Relaxed structures from a DFT study of the reaction Si-F + HF → Si-F + HF of one molecule with one Si-F bond in fluorosilicate glass (SiOF) with 7% F (modelled as Si36F8O68)

They can include metastable forms, forms that only their symmetry keeps from distorting, and reference structures, such as a clean host or a free molecule. Many lattices were held, and may come from another functional. Learned potentials proposed many of the starting structures, and made any amorphous part.

A cell of the film with the gas or its products, at a minimum along the reaction's path (9 F, 1 H, 68 O and 36 Si atoms), relaxed in r2SCAN+rVV10:
114
Lattice="11.5914 -0.0916 -0.1831 -0.0939 12.4355 0.1593 -0.1826 0.161 11.8605" pbc="T T T"
O 5.036 0.062 -0.071
Si 0.782 7.55 0.223
O 1.992 8.631 0.219
O 10.579 0.767 0.299
F 5.845 7.184 0.256
Si 8.861 4.268 0.368
O 1.385 6.067 0.439
O 8.872 11.097 0.531
Si 10.402 11.587 0.559
Si 2.779 5.327 0.721
Si 7.396 10.514 0.715
O 7.744 3.277 0.975
O 2.488 3.818 1.211
O 11.366 7.819 1.246
O 7.476 8.969 1.194
Si 6.184 3.024 1.257
Si 5.495 0.08 1.481
O 9.463 5.163 1.562
Si 6.521 7.728 1.577
O 6.07 1.542 1.844
O 6.547 11.378 1.805
F 3.532 6.114 1.873
O 11.066 11.192 1.967
F 5.67 4.053 2.341
O 7.349 6.53 2.259
F 0.815 2.236 2.393
Si 2.08 3.162 2.623
O 5.369 8.181 2.611
O 4.156 12.269 2.641
Si 8.75 5.949 2.794
Si 11.188 7.71 2.851
O 3.307 2.268 3.153
O 9.716 7.16 3.209
Si 10.7 10.669 3.444
O 11.236 9.154 3.547
O 1.686 4.324 3.649
O 0.731 6.813 3.633
Si 3.649 0.776 3.661
O 9.107 10.865 3.722
O 8.549 4.995 4.083
O 2.285 0.129 4.186
Si 5.221 7.894 4.189
Si 0.924 5.459 4.494
F 5.26 6.343 4.49
O 3.825 8.473 4.727
O 6.773 11.755 4.735
O 11.082 4.806 4.766
O -0.143 11.584 4.793
O 4.737 0.829 4.86
O 6.469 8.594 4.944
Si 8.319 11.38 5.049
Si 9.578 4.455 5.223
O 9.428 2.854 5.312
Si 1.351 11.667 5.372
O 9.182 0.222 5.49
O 1.978 10.186 5.47
Si 5.481 12.041 5.668
O 1.823 5.784 5.793
Si 3.419 9.572 5.838
O 4.528 10.746 5.808
O 8.288 10.147 6.109
Si 7.392 8.815 6.243
Si 9.566 1.569 6.275
O 8.327 7.533 6.421
O 9.291 5.136 6.667
O 1.365 12.336 6.838
O 11.077 1.518 6.854
O 5.997 12.422 7.147
O 2.979 3.827 7.199
Si 2.182 5.229 7.255
O 3.333 8.879 7.285
O 8.514 1.737 7.474
Si 8.881 6.466 7.49
F 6.459 8.976 7.515
Si 0.686 0.81 7.766
O 4.323 1.651 7.877
F 0.823 4.955 8.044
O 3.024 6.354 8.047
Si 5.445 0.589 8.335
Si 3.142 2.651 8.311
O 10.123 7.131 8.263
Si 2.622 7.9 8.345
O 1.004 8.003 8.254
O 1.75 1.837 8.418
O 7.715 6.145 8.563
Si 8.008 2.05 8.95
Si 11.231 8.072 8.931
O 10.821 9.651 8.95
O 7.8 3.622 9.143
O -0.045 12.304 9.073
O 6.611 1.289 9.211
O 4.702 11.862 9.411
O 3.533 3.345 9.715
Si 7.269 5.052 9.652
O 5.659 5.01 9.782
O 3.093 8.309 9.829
Si 0.04 10.93 9.91
O 9.115 1.548 10.011
O 1.584 10.459 10.039
F 0.022 2.368 10.496
Si 4.473 4.294 10.62
O -0.162 7.718 10.662
Si 2.593 9.475 10.84
H 1.453 1.438 10.897
Si 4.93 11.4 10.939
Si 10.214 2.07 11.059
O 7.999 5.35 11.079
O 6.422 10.786 11.157
O 11 11.062 11.192
F 2.009 0.779 11.273
O 3.53 5.428 11.279
O 3.865 10.277 11.377
O 9.875 3.521 11.643
O 5.144 3.381 11.776

A cell of the film after the reaction, with the volatile product taken out (8 F, 68 O and 36 Si atoms), relaxed in r2SCAN+rVV10:
112
Lattice="11.5914 -0.0916 -0.1831 -0.0939 12.4355 0.1593 -0.1826 0.161 11.8605" pbc="T T T"
O 4.984 0.061 -0.063
F 5.846 7.194 0.246
Si 0.787 7.541 0.228
O 1.991 8.632 0.219
O 10.601 0.78 0.3
Si 8.879 4.258 0.361
O 1.399 6.065 0.452
O 8.861 11.125 0.537
Si 10.395 11.607 0.561
Si 2.796 5.327 0.721
Si 7.39 10.53 0.71
O 7.762 3.264 0.968
O 2.514 3.824 1.234
O 11.369 7.812 1.247
O 7.476 8.981 1.176
Si 6.202 3.025 1.252
Si 5.477 0.085 1.484
O 9.465 5.162 1.558
Si 6.525 7.736 1.566
O 6.067 1.542 1.835
O 6.524 11.379 1.798
F 3.565 6.126 1.855
O 11.06 11.197 1.965
O 7.354 6.538 2.246
F 5.696 4.055 2.339
F 0.831 2.255 2.424
Si 2.096 3.181 2.648
O 5.38 8.194 2.604
O 4.141 12.285 2.651
Si 8.749 5.947 2.787
Si 11.185 7.71 2.852
O 3.318 2.283 3.182
O 9.713 7.159 3.208
Si 10.697 10.672 3.441
O 11.231 9.156 3.542
O 0.727 6.82 3.646
Si 3.649 0.787 3.684
O 1.709 4.348 3.668
O 9.104 10.865 3.721
O 8.544 4.992 4.076
O 2.283 0.145 4.207
Si 5.227 7.894 4.179
Si 0.917 5.466 4.507
F 5.263 6.34 4.466
O 3.829 8.469 4.717
O 6.775 11.755 4.736
O 11.075 4.79 4.751
O -0.143 11.585 4.788
O 4.746 0.829 4.873
O 6.472 8.588 4.943
Si 8.322 11.381 5.051
Si 9.571 4.451 5.218
O 9.412 2.852 5.326
Si 1.347 11.664 5.377
O 9.186 0.221 5.49
O 1.981 10.184 5.452
Si 5.485 12.035 5.673
O 1.791 5.795 5.82
Si 3.42 9.569 5.826
O 4.529 10.742 5.801
O 8.287 10.148 6.11
Si 7.393 8.815 6.243
Si 9.57 1.564 6.284
O 8.333 7.538 6.424
O 9.294 5.141 6.659
O 11.087 1.519 6.847
O 1.352 12.308 6.852
O 2.962 3.831 7.206
O 6 12.405 7.156
Si 2.166 5.231 7.275
O 3.33 8.877 7.274
O 8.527 1.709 7.494
Si 8.884 6.466 7.489
F 6.456 8.976 7.513
Si 0.683 0.805 7.773
O 4.33 1.658 7.852
F 0.816 4.962 8.079
O 3.02 6.356 8.056
O 1.001 8.011 8.249
Si 5.441 0.596 8.33
Si 3.143 2.646 8.306
O 10.127 7.124 8.266
Si 2.619 7.904 8.338
O 1.768 1.812 8.411
O 7.719 6.146 8.562
Si 11.233 8.062 8.936
Si 8.008 2.043 8.962
O 10.819 9.64 8.965
O 7.801 3.62 9.121
O -0.065 12.297 9.07
O 6.602 1.293 9.213
O 4.679 11.882 9.416
Si 7.277 5.046 9.646
O 3.557 3.327 9.71
O 5.666 5.011 9.778
O 3.084 8.325 9.821
Si 0.024 10.931 9.914
O 9.088 1.546 10.049
O 1.581 10.493 10.067
F 0.008 2.352 10.438
Si 4.483 4.289 10.613
O -0.15 7.702 10.663
Si 2.588 9.48 10.841
Si 4.922 11.408 10.937
Si 10.242 2.074 11.042
O 8.007 5.337 11.073
O 6.42 10.817 11.15
O 10.993 11.069 11.199
O 3.53 5.418 11.267
O 3.866 10.274 11.374
O 9.901 3.525 11.639
O 5.157 3.385 11.774

A cell of the film with the gas or its products, at a minimum along the reaction's path (9 F, 1 H, 68 O and 36 Si atoms), relaxed in r2SCAN+rVV10:
114
Lattice="11.5914 -0.0916 -0.1831 -0.0939 12.4355 0.1593 -0.1826 0.161 11.8605" pbc="T T T"
O 10.106 3.304 -0.099
O 5.02 0.064 0.019
O 10.858 0.752 0.261
F 5.963 7.256 0.286
Si 0.834 7.525 0.279
O 2.036 8.616 0.274
Si 8.909 4.23 0.452
O 1.452 6.046 0.473
O 8.89 11.252 0.59
Si 10.46 11.586 0.596
F 2.008 0.692 0.786
Si 2.855 5.332 0.781
Si 7.444 10.582 0.78
H 1.095 0.914 0.865
O 7.783 3.266 1.087
Si 6.214 3.022 1.322
O 2.573 3.845 1.335
O 11.427 7.774 1.315
O 7.585 9.034 1.25
Si 5.496 0.087 1.569
O 9.511 5.156 1.623
Si 6.624 7.786 1.621
O 6.065 1.553 1.931
F 3.603 6.18 1.893
O 6.57 11.405 1.877
O 11.087 11.215 2.026
O 7.427 6.572 2.308
F 5.671 4.08 2.365
F 0.812 2.381 2.568
O 5.464 8.238 2.647
Si 2.156 3.212 2.753
O 4.183 12.251 2.751
Si 8.803 5.943 2.856
Si 11.244 7.695 2.921
O 3.338 2.26 3.268
O 9.78 7.137 3.293
Si 10.731 10.666 3.5
O 11.276 9.156 3.579
O 0.783 6.821 3.742
Si 3.674 0.765 3.763
O 1.845 4.389 3.793
O 9.138 10.855 3.779
O 8.585 4.973 4.134
Si 5.281 7.903 4.213
O 2.313 0.131 4.313
F 5.317 6.344 4.469
Si 0.967 5.464 4.602
O 3.874 8.462 4.744
O 11.122 4.734 4.766
O 6.809 11.734 4.81
O -0.109 11.567 4.855
O 4.778 0.815 4.951
O 6.512 8.581 5.012
Si 8.357 11.364 5.114
Si 9.62 4.427 5.269
O 9.436 2.834 5.42
O 2.011 10.148 5.515
Si 1.377 11.63 5.461
O 9.22 0.206 5.551
Si 5.514 12.016 5.741
Si 3.458 9.54 5.873
O 4.556 10.723 5.861
O 1.76 5.807 5.962
O 8.338 10.128 6.171
Si 7.435 8.801 6.31
Si 9.613 1.536 6.362
O 8.365 7.517 6.492
O 9.369 5.137 6.704
O 11.136 1.486 6.906
O 1.365 12.236 6.953
O 6.026 12.375 7.229
O 2.968 3.81 7.269
O 3.385 8.828 7.312
Si 2.188 5.216 7.39
Si 8.939 6.447 7.545
O 8.601 1.642 7.602
F 6.505 8.971 7.583
Si 0.717 0.77 7.856
O 4.357 1.641 7.901
F 0.87 4.943 8.244
O 3.079 6.326 8.152
O 10.183 7.11 8.315
O 1.064 7.98 8.319
Si 5.459 0.576 8.393
Si 3.171 2.625 8.366
Si 2.682 7.881 8.405
O 1.807 1.776 8.48
O 7.787 6.108 8.626
Si 8.036 2 9.047
Si 11.288 8.046 8.986
O 10.882 9.625 8.983
O 7.873 3.584 9.182
O -0.043 12.297 9.181
O 6.612 1.285 9.275
O 4.699 11.875 9.495
Si 7.334 5.008 9.705
O 3.594 3.317 9.761
O 5.723 4.975 9.823
O 3.149 8.331 9.878
Si 0.067 10.9 9.974
O 1.626 10.482 10.128
O 9.059 1.487 10.19
F -0.058 2.46 10.336
Si 4.536 4.263 10.664
O -0.12 7.707 10.723
Si 2.638 9.475 10.906
Si 4.953 11.414 11.019
Si 10.278 2.07 11.062
O 8.054 5.289 11.14
O 6.46 10.835 11.227
O 3.604 5.396 11.339
O 11.001 10.957 11.259
O 3.911 10.267 11.454
O 5.219 3.348 11.81

A cell of the film with the gas or its products, at a minimum along the reaction's path (9 F, 1 H, 68 O and 36 Si atoms), relaxed in r2SCAN+rVV10:
114
Lattice="11.5914 -0.0916 -0.1831 -0.0939 12.4355 0.1593 -0.1826 0.161 11.8605" pbc="T T T"
O 5.03 -0.007 -0.042
Si 0.877 7.473 0.225
O 2.079 8.567 0.24
O 10.648 0.766 0.316
F 5.903 7.207 0.262
Si 8.93 4.223 0.364
O 1.501 6.001 0.469
O 8.963 11.073 0.545
Si 10.483 11.59 0.592
Si 2.944 5.345 0.716
Si 7.482 10.507 0.727
O 7.823 3.217 0.971
Si 6.254 3.002 1.222
O 2.763 3.826 1.233
O 11.426 7.737 1.218
O 7.555 8.962 1.204
Si 5.547 0.05 1.495
O 9.506 5.122 1.57
Si 6.587 7.729 1.588
O 6.091 1.53 1.819
F 3.675 6.183 1.844
O 6.63 11.38 1.809
O 11.127 11.233 2.023
F 0.984 2.25 2.186
F 5.735 4.045 2.293
O 7.398 6.512 2.256
Si 2.241 3.17 2.595
O 5.453 8.206 2.628
O 4.231 12.23 2.679
Si 8.791 5.915 2.795
Si 11.238 7.655 2.825
O 3.367 2.215 3.207
O 9.764 7.125 3.198
O 11.298 9.109 3.491
Si 10.753 10.621 3.466
H 0.188 1.759 3.602
O 1.735 4.297 3.596
O 0.774 6.763 3.624
Si 3.707 0.717 3.705
O 9.16 10.814 3.75
O 8.586 4.97 4.091
Si 5.274 7.902 4.199
O 2.248 12.472 4.34
F 0.115 1.82 4.54
Si 0.959 5.402 4.474
F 5.299 6.346 4.478
O 11.119 4.729 4.719
O 3.871 8.483 4.721
O -0.091 11.473 4.848
O 6.847 11.759 4.768
O 4.785 0.792 4.908
O 6.512 8.585 4.984
Si 8.391 11.365 5.077
Si 9.619 4.426 5.228
O 9.396 2.846 5.394
Si 1.394 11.643 5.42
O 9.278 0.199 5.498
O 2.044 10.174 5.587
Si 5.554 12.018 5.71
O 1.857 5.721 5.773
O 4.614 10.715 5.838
Si 3.496 9.553 5.873
O 8.337 10.141 6.147
Si 9.601 1.544 6.322
Si 7.447 8.805 6.275
O 8.395 7.53 6.429
O 9.394 5.154 6.657
O 1.383 12.38 6.846
O 11.068 1.53 6.999
O 3.024 3.785 7.184
Si 2.221 5.181 7.24
O 6.057 12.394 7.193
O 3.459 8.821 7.304
O 8.504 1.629 7.497
Si 8.97 6.468 7.489
F 6.53 8.95 7.56
Si 0.72 0.818 7.817
O 4.365 1.616 7.895
F 0.863 4.924 8.035
O 3.067 6.305 8.03
O 1.087 8.009 8.231
Si 3.19 2.63 8.318
O 10.21 7.136 8.257
Si 2.699 7.855 8.34
Si 5.489 0.568 8.369
O 1.807 1.823 8.454
O 7.82 6.131 8.57
Si 11.331 8.042 8.94
Si 8.046 2.006 8.973
O 10.916 9.616 9.028
O 7.885 3.593 9.117
O 0.047 12.259 9.113
O 6.629 1.286 9.266
O 4.745 11.831 9.44
Si 7.359 5.022 9.633
O 3.604 3.356 9.7
O 5.747 4.999 9.726
O 3.149 8.245 9.836
O 9.142 1.51 10.048
Si 0.137 10.904 9.963
O 1.689 10.447 10.104
F 0.063 2.318 10.45
Si 4.568 4.296 10.581
O -0.03 7.625 10.646
Si 2.683 9.409 10.861
Si 10.291 2.046 11.041
Si 5 11.349 10.955
O 8.056 5.303 11.08
O 6.512 10.795 11.168
O 3.663 5.454 11.254
O 11.125 11.056 11.256
O 3.979 10.181 11.386
O 9.956 3.498 11.641
O 5.25 3.37 11.723

A cell of the film after the reaction, with the volatile product taken out (8 F, 68 O and 36 Si atoms), relaxed in r2SCAN+rVV10:
112
Lattice="11.5914 -0.0916 -0.1831 -0.0939 12.4355 0.1593 -0.1826 0.161 11.8605" pbc="T T T"
O 5.069 0.026 -0.024
O 10.687 0.757 0.33
F 5.944 7.163 0.276
Si 0.875 7.513 0.255
O 2.086 8.596 0.251
Si 8.971 4.229 0.388
O 1.478 6.032 0.477
O 8.949 11.103 0.576
Si 10.483 11.584 0.594
Si 7.481 10.502 0.75
Si 2.873 5.295 0.753
O 7.853 3.222 0.974
O 7.569 8.953 1.212
Si 6.295 2.992 1.275
O 2.592 3.789 1.257
O 11.457 7.788 1.273
Si 5.565 0.055 1.521
O 9.547 5.125 1.594
Si 6.617 7.708 1.599
O 6.611 11.348 1.838
O 6.159 1.512 1.865
F 3.632 6.089 1.898
O 11.153 11.174 1.996
O 7.443 6.511 2.284
F 5.805 4.027 2.365
F 0.925 2.206 2.45
O 5.466 8.162 2.631
Si 2.181 3.145 2.673
O 4.231 12.259 2.692
Si 8.838 5.918 2.822
Si 11.275 7.684 2.879
O 3.412 2.262 3.212
O 9.806 7.129 3.236
Si 10.789 10.647 3.471
O 11.319 9.13 3.571
Si 3.743 0.768 3.722
O 1.779 4.312 3.687
O 0.821 6.795 3.668
O 9.196 10.843 3.751
O 8.636 4.968 4.115
Si 5.322 7.872 4.209
O 2.376 0.133 4.252
Si 1.01 5.442 4.531
F 5.366 6.32 4.508
O 3.926 8.446 4.749
O 11.168 4.785 4.795
O -0.049 11.56 4.817
O 6.87 11.734 4.772
O 4.842 0.811 4.91
O 6.569 8.574 4.963
Si 8.417 11.359 5.083
Si 9.666 4.43 5.255
O 9.52 2.83 5.354
Si 1.44 11.64 5.41
O 9.283 0.198 5.522
O 2.076 10.16 5.475
Si 5.579 12.014 5.709
O 1.905 5.766 5.832
O 4.621 10.722 5.833
Si 3.513 9.547 5.855
O 8.386 10.123 6.14
Si 9.667 1.542 6.314
Si 7.485 8.793 6.268
O 8.416 7.509 6.452
O 9.379 5.113 6.697
O 11.181 1.493 6.886
O 1.438 12.271 6.89
O 3.065 3.804 7.231
O 6.094 12.38 7.192
Si 2.267 5.203 7.291
O 3.417 8.854 7.302
O 8.616 1.698 7.515
Si 8.969 6.442 7.521
F 6.545 8.958 7.534
Si 0.779 0.778 7.808
O 4.438 1.64 7.9
F 0.909 4.932 8.081
O 3.11 6.33 8.08
Si 3.241 2.624 8.337
O 10.211 7.107 8.294
O 1.088 7.983 8.272
Si 5.545 0.57 8.371
O 1.869 1.786 8.435
Si 2.705 7.877 8.363
O 7.805 6.122 8.594
Si 8.111 2.021 8.991
Si 11.322 8.041 8.961
O 10.915 9.621 8.991
O 0.035 12.279 9.113
O 7.884 3.594 9.159
O 6.714 1.254 9.253
O 4.776 11.857 9.453
O 3.64 3.315 9.74
Si 7.365 5.024 9.681
O 5.755 4.992 9.818
O 3.168 8.294 9.847
Si 0.117 10.908 9.949
O 9.215 1.534 10.057
O 1.672 10.467 10.107
F 0.135 2.334 10.501
Si 4.569 4.268 10.648
O -0.06 7.682 10.689
Si 2.679 9.447 10.872
Si 5.014 11.377 10.973
Si 10.352 2.055 11.073
O 8.102 5.316 11.104
O 6.512 10.789 11.189
O 11.077 11.042 11.231
O 3.619 5.396 11.307
O 3.963 10.236 11.402
O 10 3.506 11.667
O 5.238 3.354 11.805

A cell of the film with the gas or its products, at a minimum along the reaction's path (9 F, 1 H, 68 O and 36 Si atoms), relaxed in r2SCAN+rVV10:
114
Lattice="11.5914 -0.0916 -0.1831 -0.0939 12.4355 0.1593 -0.1826 0.161 11.8605" pbc="T T T"
Si 0.811 7.511 0.228
O 2.046 8.566 0.211
O 10.622 0.726 0.297
F 5.896 7.159 0.267
Si 8.961 4.254 0.357
O 1.391 6.018 0.449
O 8.94 11.033 0.501
Si 10.46 11.555 0.544
Si 2.805 5.309 0.717
Si 7.455 10.49 0.711
O 7.808 3.328 1.004
Si 6.249 3.054 1.239
O 2.563 3.791 1.206
O 7.509 8.954 1.219
O 11.416 7.811 1.258
Si 5.564 0.084 1.458
O 9.547 5.212 1.513
Si 6.564 7.704 1.592
O 6.131 1.554 1.784
O 6.627 11.396 1.782
F 3.549 6.115 1.862
O 11.123 11.148 1.951
F 5.694 4.048 2.335
O 7.404 6.513 2.27
F 0.896 2.234 2.439
Si 2.17 3.156 2.63
O 5.406 8.142 2.624
O 4.242 12.274 2.64
Si 8.819 5.935 2.769
Si 11.241 7.7 2.865
O 3.395 2.263 3.163
O 9.774 7.141 3.231
Si 10.761 10.659 3.439
O 1.812 4.343 3.64
O 0.793 6.81 3.647
O 11.289 9.141 3.566
Si 3.731 0.77 3.667
O 9.172 10.866 3.728
O 8.63 4.928 4.02
O 2.364 0.114 4.171
Si 5.257 7.855 4.201
Si 0.998 5.442 4.479
F 5.288 6.304 4.504
O 11.168 4.735 4.707
O 3.856 8.43 4.735
O 6.847 11.753 4.733
O -0.073 11.591 4.769
O 4.809 0.815 4.874
O 6.502 8.557 4.957
Si 8.388 11.367 5.062
Si 9.657 4.41 5.167
O 9.503 2.814 5.305
Si 1.416 11.667 5.359
O 9.259 0.187 5.539
O 2.028 10.179 5.466
Si 5.545 12.01 5.661
O 1.868 5.758 5.804
Si 3.467 9.556 5.825
O 4.585 10.717 5.757
O 8.335 10.118 6.101
Si 7.438 8.788 6.246
Si 9.633 1.553 6.303
O 8.377 7.512 6.424
O 9.394 5.143 6.582
O 1.429 12.346 6.818
O 11.143 1.521 6.894
O 3.11 3.801 7.164
Si 2.327 5.204 7.229
O 6.046 12.342 7.153
O 3.384 8.886 7.285
O 8.564 1.748 7.48
Si 8.961 6.426 7.46
F 6.51 8.96 7.521
Si 0.773 0.812 7.771
O 4.457 1.633 7.928
O 3.139 6.346 8.016
F 0.984 4.906 8.082
O 10.201 7.108 8.23
Si 3.262 2.638 8.305
O 1.084 7.942 8.274
Si 2.704 7.882 8.339
Si 5.532 0.507 8.357
O 1.863 1.835 8.389
O 7.805 6.055 8.516
H 11.181 4.302 8.632
Si 11.296 8.04 8.926
O 10.916 9.627 8.931
Si 8.06 1.998 8.973
F 10.332 4.119 9.002
O 0.069 12.281 9.071
O 6.747 1.09 9.243
O 7.612 3.515 9.165
O 4.724 11.797 9.415
Si 7.315 5.016 9.637
O 3.634 3.389 9.682
O 5.709 5.141 9.816
O 3.177 8.281 9.825
Si 0.122 10.906 9.902
O 9.212 1.583 10.014
O 1.669 10.44 10.064
F 0.162 2.297 10.562
Si 4.54 4.353 10.608
O -0.129 7.692 10.663
Si 2.661 9.423 10.851
Si 4.979 11.348 10.944
O 8.119 5.291 11.025
Si 10.335 2.058 11.065
O 6.473 10.75 11.157
O 11.081 11.038 11.182
O 3.544 5.441 11.267
O 3.925 10.222 11.411
O 5.225 3.428 11.749
O 9.983 3.47 11.736
O 4.87 0.184 11.779

A cell of the film with the gas or its products, at a minimum along the reaction's path (9 F, 1 H, 68 O and 36 Si atoms), relaxed in r2SCAN+rVV10:
114
Lattice="11.5914 -0.0916 -0.1831 -0.0939 12.4355 0.1593 -0.1826 0.161 11.8605" pbc="T T T"
O 10.173 3.31 -0.117
Si 0.809 7.508 0.224
O 2.043 8.564 0.208
O 10.648 0.728 0.292
F 5.904 7.172 0.26
Si 8.962 4.251 0.357
O 1.391 6.015 0.44
O 8.937 11.055 0.496
Si 10.463 11.558 0.541
Si 2.808 5.315 0.721
Si 7.457 10.501 0.706
O 7.812 3.321 1.007
Si 6.25 3.055 1.231
O 2.569 3.799 1.218
O 7.519 8.964 1.212
O 11.416 7.803 1.257
Si 5.559 0.085 1.458
O 9.542 5.215 1.511
Si 6.571 7.716 1.585
O 6.119 1.558 1.779
O 6.626 11.402 1.78
F 3.542 6.132 1.865
O 11.119 11.145 1.95
F 5.692 4.057 2.32
O 7.404 6.523 2.268
F 0.898 2.251 2.457
Si 2.179 3.163 2.643
O 5.412 8.158 2.616
O 4.241 12.269 2.644
Si 8.816 5.937 2.769
Si 11.241 7.694 2.864
O 3.401 2.259 3.164
O 9.773 7.14 3.233
Si 10.763 10.654 3.439
O 0.79 6.802 3.649
O 11.294 9.137 3.562
Si 3.734 0.766 3.67
O 1.837 4.348 3.661
O 9.176 10.859 3.735
O 8.623 4.927 4.017
O 2.368 0.114 4.179
Si 5.264 7.862 4.191
Si 0.993 5.436 4.485
F 5.301 6.309 4.486
O 11.162 4.712 4.684
O 3.861 8.43 4.729
O 6.854 11.75 4.74
O -0.069 11.587 4.767
O 4.816 0.813 4.875
O 6.507 8.562 4.952
Si 8.394 11.36 5.071
Si 9.653 4.402 5.16
O 9.489 2.807 5.309
Si 1.418 11.663 5.362
O 9.269 0.179 5.547
O 2.032 10.176 5.468
Si 5.55 12.008 5.663
O 1.832 5.762 5.828
Si 3.471 9.552 5.823
O 4.59 10.714 5.758
O 8.339 10.112 6.11
Si 7.441 8.782 6.245
Si 9.634 1.549 6.309
O 8.378 7.504 6.416
O 9.404 5.142 6.575
O 1.427 12.34 6.822
O 11.148 1.526 6.894
O 3.095 3.799 7.163
Si 2.312 5.202 7.244
O 6.045 12.342 7.157
O 3.39 8.877 7.282
O 8.571 1.734 7.492
Si 8.966 6.422 7.453
F 6.511 8.945 7.52
Si 0.773 0.811 7.774
O 4.457 1.638 7.927
O 3.136 6.341 8.022
F 0.981 4.902 8.115
O 10.204 7.109 8.222
Si 3.259 2.639 8.306
O 1.086 7.944 8.272
Si 2.706 7.88 8.339
Si 5.526 0.508 8.358
O 1.865 1.829 8.395
O 7.811 6.052 8.512
H 11.169 4.301 8.644
Si 11.297 8.041 8.922
O 10.916 9.627 8.927
Si 8.053 1.995 8.978
F 10.312 4.125 8.998
O 0.063 12.281 9.073
O 6.74 1.088 9.248
O 7.599 3.514 9.151
O 4.713 11.8 9.416
Si 7.314 5.015 9.631
O 3.633 3.398 9.678
O 5.708 5.151 9.81
O 3.178 8.281 9.823
Si 0.121 10.904 9.901
O 9.194 1.587 10.033
O 1.668 10.44 10.063
F 0.148 2.306 10.534
Si 4.543 4.359 10.604
O -0.133 7.691 10.659
Si 2.66 9.423 10.85
Si 4.973 11.349 10.944
O 8.118 5.28 11.02
Si 10.335 2.062 11.063
O 6.469 10.757 11.155
O 11.079 11.03 11.182
O 3.553 5.443 11.276
O 3.924 10.22 11.412
O 5.236 3.429 11.735
O 4.86 0.184 11.78

A cell of the film with the gas or its products, at a minimum along the reaction's path (9 F, 1 H, 68 O and 36 Si atoms), relaxed in r2SCAN+rVV10:
114
Lattice="11.7977 -0.0413 0.3888 -0.0411 11.6705 -0.2597 0.3926 -0.262 12.277" pbc="T T T"
O 0.256 0.287 0.206
Si 7.225 6.927 0.218
Si 2.598 4.049 0.324
O 3.963 4.958 0.341
Si 5.702 9.434 0.402
O 2.997 2.51 0.68
O 9.673 4.171 0.869
O 6.235 7.997 0.884
O 4.235 9.604 1.018
O 6.694 10.575 0.961
Si 6.541 0.5 1.15
Si 2.698 9.179 1.059
O 9.646 0.876 1.236
O 4.973 0.811 1.305
O 1.51 4.561 1.394
O 8.157 6.309 1.362
Si 0.386 11.164 1.35
O 1.823 10.479 1.452
Si 3.983 1.943 1.829
Si 8.661 4.891 1.906
F 10.588 7.487 1.945
O 11.014 10.015 1.915
O 7.324 3.98 2.062
O 2.472 8.036 2.179
O 7.365 1.145 2.389
O 4.865 3.178 2.387
Si 8.954 1.12 2.659
F 0.275 0.558 2.776
Si 10.736 8.752 2.885
Si 6.032 4.056 3.017
Si 1.233 4.603 2.997
O 3.111 1.409 3.087
F 5.56 5.564 3.103
O 9.468 2.429 3.392
O 9.37 5.021 3.358
O 1.151 6.132 3.459
Si 1.576 7.679 3.464
O 0.215 8.569 3.456
F 9.305 -0.069 3.64
O 11.659 3.813 3.774
O 2.425 3.857 3.798
O 9.412 8.912 3.775
Si 10.082 3.747 4.078
Si 2.769 2.371 4.35
O 6.352 3.542 4.516
O 2.392 7.998 4.811
O 1.505 1.803 5.134
O 7.623 10.365 5.089
O 6.313 1.014 5.223
Si 8.807 9.282 5.221
O 4.056 2.445 5.331
Si 5.658 2.467 5.496
O 9.751 3.689 5.651
F 5.142 10.512 5.738
F 8.191 7.963 5.839
Si 6.51 11.3 5.765
O 0.288 11.362 5.809
O 9.943 9.8 6.238
Si 0.723 1.222 6.399
Si 2.037 8.28 6.353
O 0.503 8.788 6.455
O 3.049 9.405 6.9
Si 11.379 10.063 6.925
F 5.944 2.9 6.99
O 11.227 2.074 7.107
Si 9.876 2.949 7.082
O 2.203 6.927 7.22
O 8.64 1.946 7.372
O 6.918 -0.025 7.548
O 1.683 1.305 7.684
O 9.892 4.08 8.222
Si 3.692 9.916 8.283
Si 7.901 0.928 8.397
Si 1.682 6.064 8.476
O 5.206 9.38 8.53
O 11.198 10.445 8.488
O 3.724 -0.145 8.561
O 2.551 4.701 8.553
O 11.923 5.696 8.661
Si 2.734 1.077 8.853
O 8.976 0.002 9.154
O 3.584 2.39 9.173
Si 10.485 5.21 9.199
O 9.487 6.484 9.19
O 7.08 7.654 9.288
O 7.048 1.699 9.531
O 2.752 9.333 9.481
Si 9.946 10.583 9.501
O 9.255 9.131 9.618
Si 3.345 3.898 9.7
Si 5.743 8.446 9.743
O 1.909 6.865 9.869
Si 8.615 7.671 9.853
O 4.781 4.576 10.048
F 1.851 0.722 10.146
O 4.484 7.494 10.187
Si 2.934 7.997 10.388
O 10.7 4.541 10.667
O 10.473 11.135 10.92
Si 7.337 2.102 11.065
O 8.726 2.918 11.1
O 2.446 3.841 11.071
O 6.108 9.321 11.06
H 2.751 -0.077 11.423
O 8.589 7.401 11.444
F 3.536 11.225 11.43
Si 5.525 4.514 11.497
O 11.158 2.041 11.625
O 6.145 3.023 11.637
Si 10.184 3.351 11.631
O 6.719 5.571 11.694
O 2.599 8.301 11.925
O 7.459 0.793 12.003
Si 11.045 0.542 12.251
